Computed properties of In2Ni2Te (P-6m2)

In2Ni2Te was modelled from Y2Ni2Te (P-6m2; itself a constructed crystal) by replacing Y by In.

PBEsol: plane-wave DFT (VASP), gave the structure
HSE06: hybrid DFT (our DFT code), at the PBEsol geometry
PET-OMat-S: machine-learned potential, relaxed for itself
r2SCAN: meta-GGA DFT (our DFT code), relaxed for itself

Computing times, on virtual CPUs of a shared AMD EPYC server
Method | k-points | One run
PBEsol (VASP) | 12×12×5 | not given
r2SCAN (our DFT code) | 12×12×5 | 92 s on 2 CPUs
HSE12s (our DFT code) | 7×7×3 | 2 min on 4 CPUs
HSE06 (our DFT code) | 10×10×4 | 5.3 min on 8 CPUs
PET-OMat-S | n/a | under 1 s on 1 CPU
PBEsol+DMFT (w2dynamics) | 14×14×8 | not given
One run is the wall time to compute the 5-atom cell from scratch, at fixed geometry with those k-points, plus any analysis of its bands, orbitals and charges, which differs between methods. DMFT's k-points and times are for primitive cells, which can have fewer atoms, and one run covers its bands and all the iterations of its loop.

A machine-learned potential finds that this structure, once disturbed, distorts and gains at least 17 meV per atom. HSE06 tends to make a metal's bands too wide and its moments too large, so a GGA is often nearer to measurement. The density of states is a broadened average over interpolated bands, and can be 20% or more from the value at the Fermi level itself. The spins were started parallel, and another order may lie lower.

The crystal is hexagonal (P-6m2). Its primitive cell in extended XYZ format, in Å:
5
Lattice="-1.9857 3.4392 0 -1.9857 -3.4392 0 0 0 7.2232" pbc="T T T"
Ni -1.986 -1.146 0
Ni -1.986 1.146 0
In 0 0 1.578
In 0 0 5.645
Te -1.986 -1.146 3.612

At 0 K, PBEsol in our DFT code finds no imaginary vibration at the zone centre, though PET-OMat-S finds it unstable, with imaginary vibration in a supercell of 20 atoms (down to 37i cm⁻¹). In PBEsol it is unstable against its elements.

Property | PBEsol | HSE06 | PET-OMat-S | r2SCAN
Formation energy (eV/atom) | 0.024 | n/a | 0.021 | 0.020
Spin moment per atom (μB) | 0.06 | 0.18 | n/a | 0.12
Volume per atom (Å³) | 19.73 | n/a | 20.59 | 20.19
Bulk modulus (GPa) | n/a | n/a | 77 | 85
Density of states at E_F (states/eV per atom) | 0.72 | 0.41 | n/a | 0.54
Shear modulus (GPa) | n/a | n/a | 18 | 23
Debye temperature from elasticity (K) | n/a | n/a | 190 | 213
Highest phonon at Γ (cm⁻¹) | n/a | n/a | 281 | 286

It has no band gap in PBEsol, and the states at the Fermi level are mainly Ni d. It has none in HSE06 either. Dynamical mean-field theory (PBEsol+DMFT in w2dynamics; U = 8.5 eV and J = 0.93 eV on Ni d; a static U of 2 eV on Te p) describes the paramagnet at 600 K. Such results depend on U and J, and some true Mott insulators stay metals. The paramagnet is a Fermi liquid. It has a mass enhancement of 1.5 and no large unscreened d moment.